Relaxed surfaces of SnZrO4 (P2/c)

Miller indices refer to the conventional cell with roughly a = 4.9 Å, b = 5.7 Å, c = 5.3 Å, beta = 90.5°. A slab's termination, or an adsorbate's site, needn't be the most stable one. Unless it was free, the lattice is the bulk crystal's, which may come from another functional.

A (021) slab (40 O, 10 Sn and 10 Zr atoms), relaxed in r2SCAN:
60
Lattice="4.8759 0 0 -0.3137 11.9506 0 0 0 26.9175" pbc="T T F"
O 1.685 3.542 7.414
O 0.52 9.548 7.442
O 1.272 0.651 7.555
O 0.79 6.59 7.569
Zr 2.11 5.279 8.222
Sn -0.171 11.179 8.304
Zr 2.254 2.034 8.573
Sn -0.13 8.035 8.587
O 3.509 3.765 9.145
O 3.461 9.676 9.149
O 3.77 0.608 9.212
O 3.324 6.73 9.225
O 1.178 5.254 10.026
O 0.794 11.278 10.114
O 1.027 2.263 10.178
O 1.098 8.21 10.194
Sn 4.697 3.889 10.719
Zr 2.202 9.907 10.718
Sn 4.82 0.701 11.115
Zr 2.252 6.68 11.172
O 3.671 2.314 11.653
O 3.322 8.354 11.719
O 3.595 5.257 11.814
O 3.238 11.275 11.88
O 0.919 3.956 12.532
O 1.059 9.869 12.586
O 1.261 0.826 12.674
O 0.877 6.855 12.717
Zr 2.298 2.55 13.183
Sn 4.619 8.505 13.279
Sn 4.663 5.296 13.639
Zr 2.107 11.251 13.734
O 3.458 1.024 14.244
O 3.528 6.945 14.201
O 3.346 3.932 14.331
O 3.486 9.844 14.385
O 1.167 2.526 15.037
O 0.811 8.543 15.103
O 1.083 5.447 15.198
O 0.734 11.486 15.264
Zr 2.154 7.121 15.745
Sn 4.775 1.149 15.802
Zr 2.203 3.894 16.2
Sn 4.585 9.911 16.199
O 3.307 5.591 16.724
O 3.379 11.537 16.74
O 3.611 2.523 16.803
O 3.227 8.547 16.892
O 0.949 1.242 17.706
O 1.082 7.07 17.692
O 0.944 4.125 17.769
O 0.897 10.036 17.773
Sn 4.535 5.766 18.33
Zr 2.151 11.766 18.345
Sn 4.577 2.621 18.614
Zr 2.296 8.522 18.695
O 3.615 7.211 19.349
O 3.447 1.199 19.363
O 3.885 4.252 19.476
O 2.72 10.258 19.503

A (12-1) slab (40 O, 10 Sn and 10 Zr atoms), relaxed in r2SCAN:
60
Lattice="7.0538 0 0 0.53 9.2413 0 0 0 26.8765" pbc="T T F"
O 4.503 7.728 7.611
O 0.937 7.62 7.772
O 2.119 0.915 8.147
O 5.923 0.976 8.462
Zr 2.744 8.156 8.468
Sn 6.223 8.181 8.515
Sn 0.735 1.544 9.41
Zr 4.432 1.905 9.849
O 1.087 4.647 9.85
O 4.712 9.09 9.928
O 4.29 4.106 9.99
O 6.366 2.734 10.106
O 6.029 6.799 10.077
O 1.116 8.904 10.13
O 3.043 6.987 10.211
O 2.401 2.066 10.52
Zr 6.302 4.798 10.554
Sn 2.732 5.085 10.889
Sn 4.655 7.751 11.434
O 4.559 1.767 11.925
Zr 1.231 8.239 12.04
O 1.304 6.179 12.146
O 4.351 5.861 12.185
O 3.203 8.881 12.328
O 0.552 1.191 12.395
O 6.467 4.118 12.453
Zr 2.527 1.786 12.638
O 2.425 3.869 12.557
O 6.264 8.218 12.599
Sn 6.079 2.227 13.193
Sn 0.975 4.886 13.683
Zr 4.527 5.326 14.238
O 4.629 3.243 14.319
O 1.319 8.136 14.278
O 0.587 2.995 14.423
O 6.502 5.922 14.481
O 4.381 7.473 14.549
O 5.75 0.934 14.731
O 2.703 1.252 14.691
Zr 6.353 8.115 14.836
O 2.495 5.346 14.952
Sn 2.929 8.603 15.443
Sn 4.322 2.028 15.988
Zr 0.751 2.315 16.322
O 4.653 5.047 16.356
O 4.011 0.126 16.666
O 6.468 7.45 16.746
O 1.025 0.314 16.8
O 0.687 4.379 16.77
O 2.764 3.007 16.886
O 2.872 7.264 16.949
O 5.967 2.466 17.026
Zr 2.622 5.208 17.027
Sn 6.319 5.569 17.467
O 1.131 6.137 18.414
Sn 1.36 8.173 18.361
Zr 4.84 8.198 18.408
O 4.935 6.198 18.729
O 6.647 8.734 19.105
O 3.08 8.627 19.266

A (001) slab (16 O, 4 Sn and 4 Zr atoms), relaxed in r2SCAN:
24
Lattice="4.8759 0 0 0 5.7329 0 0 0 24.7438" pbc="T T F"
O 3.888 2.466 7.595
O 3.597 5.342 7.597
Zr 2.701 3.823 8.405
Sn 4.749 0.954 8.505
O 1.408 2.161 9.189
O 1.034 5.089 9.25
O 3.513 3.549 10.215
O 3.774 0.672 10.263
Zr 2.321 1.875 11.046
Sn 0.006 4.802 11.045
O 1.267 3.5 11.926
O 1.025 0.63 11.997
O 3.694 5.103 12.747
O 3.452 2.233 12.818
Sn 4.713 0.931 13.699
Zr 2.398 3.858 13.698
O 1.206 2.184 14.529
O 0.945 5.061 14.48
O 3.685 0.644 15.494
O 3.311 3.572 15.554
Sn 4.846 4.778 16.239
Zr 2.018 1.91 16.339
O 1.122 0.391 17.147
O 0.831 3.267 17.148

A (031) slab (48 O, 12 Sn and 12 Zr atoms), relaxed in r2SCAN:
72
Lattice="4.8759 0 0 -0.4706 16.7408 0 0 0 26.7132" pbc="T T F"
O 1.446 0.555 7.73
O 0.571 14.088 7.983
O 3.543 3.302 8.541
O 0.691 11.201 8.492
Sn -0.049 15.825 8.602
O 1.504 8.184 8.738
Zr 2.502 1.717 8.967
O 1.012 5.324 9.274
Zr 1.991 9.976 9.346
Sn -0.191 12.753 9.333
O 3.945 0.37 9.419
O 3.509 14.447 9.673
Sn 4.635 4.035 10.056
Zr 1.993 6.806 10.083
O 3.235 11.546 10.136
O 1.031 2.372 10.191
O 0.895 16.287 10.37
O 3.316 8.605 10.464
O 3.448 5.475 10.947
O 1.051 13.177 10.881
O 1.038 10.213 11.134
O 3.522 2.452 11.166
Zr 2.211 14.872 11.19
Sn 0.009 0.886 11.261
O 0.769 7.243 11.64
O 0.745 4.32 11.958
Sn 4.52 8.955 11.994
Zr 2.169 11.767 12.064
O 3.183 16.37 12.184
O 3.276 13.482 12.41
Zr 2.204 3.076 12.677
O 1.258 1.233 12.767
Sn 4.522 5.833 12.765
O 3.484 10.469 12.937
O 1.021 15.133 13.029
O 3.444 7.544 13.15
O 0.804 12.159 13.563
O 3.228 4.57 13.684
O 0.764 9.234 13.776
O 3.461 1.73 13.946
Sn -0.274 13.871 13.949
Zr 2.045 16.628 14.037
O 0.972 6.221 14.303
O 1.066 3.334 14.529
Zr 2.079 7.936 14.649
Sn -0.272 10.749 14.719
O 3.503 15.383 14.756
O 3.48 12.46 15.074
O 1.197 0.511 15.547
Sn 4.71 2.076 15.452
Zr 2.037 4.832 15.523
O 3.211 9.491 15.579
O 3.198 6.527 15.832
O 0.801 14.228 15.766
O 0.932 11.098 16.249
O 3.354 3.416 16.343
O 3.688 0.59 16.522
O 1.013 8.157 16.577
Zr 2.256 12.897 16.631
Sn -0.386 15.668 16.657
O 0.739 5.257 17.04
O 0.774 2.593 17.294
Sn 4.44 6.951 17.381
Zr 2.257 9.728 17.368
O 3.236 14.38 17.439
Zr 2.217 1.246 17.747
O 2.745 11.52 17.975
Sn 4.298 3.878 18.112
O 3.557 8.502 18.221
O 0.706 16.402 18.172
O 3.678 5.616 18.73
O 3.273 2.408 18.983

A (211) slab (48 O, 12 Sn and 12 Zr atoms), relaxed in r2SCAN:
72
Lattice="7.7703 0 0 -0.5905 9.2376 0 0 0 26.9733" pbc="T T F"
O 5.933 0.181 7.363
O 5.725 4.151 7.494
Zr 5.648 2.006 7.937
O 0.203 6.927 8.103
O 3.037 7.915 8.08
O 3.518 2.824 8.249
Sn 6.935 5.38 8.462
Sn 3.866 4.718 8.75
O 7.336 2.254 8.834
O 5.15 6.251 8.868
Zr 4.765 8.335 8.975
O 2.183 5.476 9.449
Zr 1.631 7.731 9.391
O 4.909 1.052 9.561
O 1.931 0.54 9.748
O 7.273 4.678 10.25
Sn 3.304 1.979 10.272
O 6.507 8.737 10.295
Sn 0.162 1.397 10.523
O 4.372 3.822 10.488
O 3.41 7.853 10.641
O 1.601 2.897 10.917
O 0.763 6.938 11.243
Zr 1.347 4.926 11.366
O 6.493 2.311 11.682
Zr 5.885 4.356 11.807
O 5.598 6.391 11.895
O 3.745 1.441 12.179
Sn 6.992 7.898 12.152
O 0.742 0.506 12.359
O 2.946 5.437 12.515
Sn 3.824 7.32 12.526
O -0.05 4.59 12.871
O 5.237 8.779 12.939
Zr 5.584 1.53 13.367
O 4.973 3.646 13.474
O 2.305 8.254 13.499
Zr 2.285 1.132 13.606
O 2.042 3.121 14.034
O -0.442 7.31 14.103
Sn 3.454 4.581 14.447
O 4.332 6.463 14.459
O 7.127 2.157 14.614
O 4.123 1.222 14.795
Sn 0.287 4.003 14.822
O 1.68 5.509 15.079
Zr 1.393 7.544 15.166
O 1.376 0.352 15.291
Zr 5.931 6.974 15.607
O 6.515 4.962 15.73
O 5.677 9.003 16.057
O 3.868 4.047 16.332
Sn -0.064 1.266 16.45
O 2.906 8.078 16.485
Sn 4.564 0.684 16.702
O 0.771 3.164 16.678
O 0.006 7.223 16.723
O 5.937 2.123 17.225
O 2.959 1.611 17.413
O 5.095 6.424 17.524
Zr 5.647 4.17 17.583
Zr 2.513 3.566 17.998
O 0.533 0.409 18.139
O 2.129 5.649 18.105
Sn 3.412 7.182 18.224
Sn 0.344 6.52 18.511
O 3.76 9.076 18.724
O 4.242 3.985 18.893
O 7.075 4.973 18.87
Zr 2.221 0.657 19.036
O 1.553 7.749 19.48
O 1.936 2.481 19.61

A (121) slab (40 O, 10 Sn and 10 Zr atoms), relaxed in r2SCAN:
60
Lattice="7.2675 0 0 -0.5144 9.0751 0 0 0 26.7061" pbc="T T F"
O 1.93 8.244 7.49
O 5.635 7.967 7.732
O 0.157 1.469 7.848
O 4.524 1.429 8.119
Sn 3.775 8.551 8.095
Zr 0.149 8.732 8.407
Zr 6.091 2.137 9.142
O 0.476 3.412 9.726
O 5.835 5.416 9.702
O 2.152 0.835 9.786
O 2.508 4.921 9.943
O 3.591 7.691 9.924
Sn 2.41 2.804 9.964
O 6.56 0.46 10.102
O 0.749 7.382 10.069
Sn 0.484 5.415 10.263
O 4.396 2.937 10.352
Zr 4.232 5.874 10.742
Zr 2.131 8.52 11.292
O 2.322 2.729 11.997
O 5.523 7.149 11.986
Sn 6.271 0.086 12.07
O 4.251 0.583 12.059
O 0.242 4.997 12.206
O 6.375 2.187 12.33
O 2.653 6.771 12.259
O 4.632 4.69 12.439
O 1.044 0.002 12.526
Sn 4.358 2.674 12.474
Zr 0.714 3.199 13.188
Zr 6.039 5.876 13.518
Sn 2.395 6.401 14.232
O 5.709 9.073 14.18
O 2.121 4.385 14.267
O 4.1 2.304 14.448
O 0.379 6.888 14.376
O 6.511 4.078 14.5
O 2.502 8.492 14.647
Sn 0.482 8.989 14.637
O 1.23 1.927 14.72
O 4.431 6.347 14.709
Zr 4.622 0.555 15.415
Zr 2.521 3.201 15.964
Sn 6.27 3.66 16.443
O 2.357 6.138 16.354
O 6.004 1.694 16.638
O 0.193 8.615 16.604
Sn 4.343 6.271 16.742
O 3.162 1.384 16.782
O 4.245 4.154 16.763
O 4.601 8.241 16.92
O 0.918 3.659 17.004
O 6.277 5.663 16.98
Zr 0.662 6.938 17.565
Zr 6.604 0.343 18.299
Sn 2.978 0.524 18.611
O 2.229 7.646 18.587
O 6.596 7.607 18.858
O 1.118 1.108 18.974
O 4.823 0.831 19.216

A (130) slab (48 O, 12 Sn and 12 Zr atoms), relaxed in r2SCAN:
72
Lattice="5.2452 0 0 0.4374 15.7048 0 0 0 25.3531" pbc="T T F"
O 5.422 7.221 7.542
O 3.121 14.939 7.458
O 5.492 12.952 8.23
Zr 3.613 0.773 8.335
O 2.177 2.064 8.297
O 2.765 5.019 8.394
Sn 4.516 8.751 8.426
O 0.634 10.176 8.437
Sn 1.732 14.14 8.566
Zr 1.459 6.383 8.838
O 0.27 0.098 8.896
O 2.75 7.962 9.006
O 4.679 2.589 9.215
O 3.427 10.389 9.187
Zr 4.61 12.005 9.736
Sn 3.759 4.225 9.947
O 2.796 13.128 9.883
Zr 1.144 1.762 9.969
Sn 1.776 9.577 10.041
O 0.154 5.459 10.111
O 2.906 0.324 10.154
O 5.439 8.134 10.166
O 2.13 3.345 10.839
O 0.887 11.166 10.87
O 2.794 5.898 10.98
O 5.406 13.703 10.983
O 0.344 0.84 11.706
Zr 4.135 7.387 11.709
O 2.535 8.732 11.743
O 4.72 3.75 11.84
O 3.579 11.592 11.79
Sn 4.404 15.309 11.799
Sn 1.217 4.859 11.936
Zr 1.872 12.756 11.863
O 2.698 14.48 12.528
O 0.535 6.614 12.641
O 5.147 9.091 12.712
O 2.985 1.225 12.825
Sn 4.465 10.845 13.417
Zr 3.811 2.948 13.49
O 0.963 11.955 13.513
Sn 1.279 0.396 13.554
O 2.103 4.112 13.563
O 3.148 6.973 13.611
Zr 1.547 8.318 13.644
O 5.338 14.865 13.647
O 0.276 2.002 14.37
O 2.889 9.807 14.374
O 4.795 4.539 14.483
O 3.552 12.36 14.514
O 0.244 7.571 15.187
O 5.528 10.246 15.243
O 2.777 15.381 15.199
Sn 3.907 6.128 15.312
Sn 1.923 11.48 15.407
Zr 4.539 13.943 15.385
O 2.887 2.577 15.471
Zr 1.073 3.7 15.617
O 1.004 13.116 16.138
O 2.256 5.316 16.166
O 2.933 7.742 16.347
Zr 4.224 9.322 16.515
O 5.413 15.607 16.457
Sn 3.951 1.565 16.787
O 5.048 5.529 16.916
Sn 1.167 6.954 16.927
O 2.917 10.686 16.959
Zr 2.07 14.932 17.018
O 0.19 2.753 17.123
O 3.506 13.641 17.056
O 0.26 8.484 17.811
O 2.561 0.766 17.895

A (120) slab (40 O, 10 Sn and 10 Zr atoms), relaxed in r2SCAN:
60
Lattice="5.2452 0 0 0.2916 11.3083 0 0 0 27.4284" pbc="T T F"
O 2.859 9.676 7.548
O 2.153 1.318 7.758
Zr 3.544 0.015 8.038
O 4.681 2.077 8.619
O 5.222 7.863 8.575
O 0.506 10.846 8.713
Sn 1.447 9.099 8.795
O 0.176 5.169 9.185
Sn 4.006 3.791 9.385
Zr 1.146 1.342 9.491
O 2.991 5.524 9.883
O 3.162 11.267 9.92
O 2.212 3.049 9.957
Zr 4.324 7.127 10.198
O 2.573 8.336 10.211
Sn 1.364 4.756 10.837
O 5.238 9.065 11.063
O 4.959 3.476 11.161
O 0.376 0.638 11.348
O 0.633 6.528 11.428
Sn 4.246 10.776 11.615
Zr 1.626 8.227 12.214
O 3.324 7.104 12.342
O 3.04 1.24 12.439
O 2.565 10.046 12.541
O 2.288 4.186 12.572
Zr 3.989 2.981 12.918
Sn 1.301 0.478 13.267
O 5.146 10.62 13.509
O 0.492 2.277 13.744
O 4.899 4.831 13.684
O 0.537 7.795 13.919
Sn 4.09 6.629 14.161
Zr 1.402 4.126 14.511
O 3.103 2.921 14.856
O 3.117 8.369 14.888
O 2.351 5.868 14.989
O 2.067 0.003 15.087
Zr 4.057 10.189 15.214
Sn 1.437 7.64 15.814
O 4.758 0.579 16
O 5.015 6.469 16.081
O 0.432 3.631 16.267
O 0.445 9.351 16.365
Sn 4.027 2.351 16.591
O 3.11 10.08 17.217
Zr 1.358 11.289 17.23
O 2.4 1.584 17.546
O 3.179 4.059 17.472
O 2.52 7.149 17.508
Zr 4.245 5.766 17.937
Sn 1.385 3.317 18.043
O 5.215 1.938 18.243
Sn 4.236 9.317 18.633
O 5.176 7.57 18.715
O 0.71 5.03 18.81
O 0.46 10.553 18.854
Zr 1.847 7.093 19.39
O 3.238 5.79 19.67
O 2.823 8.74 19.88
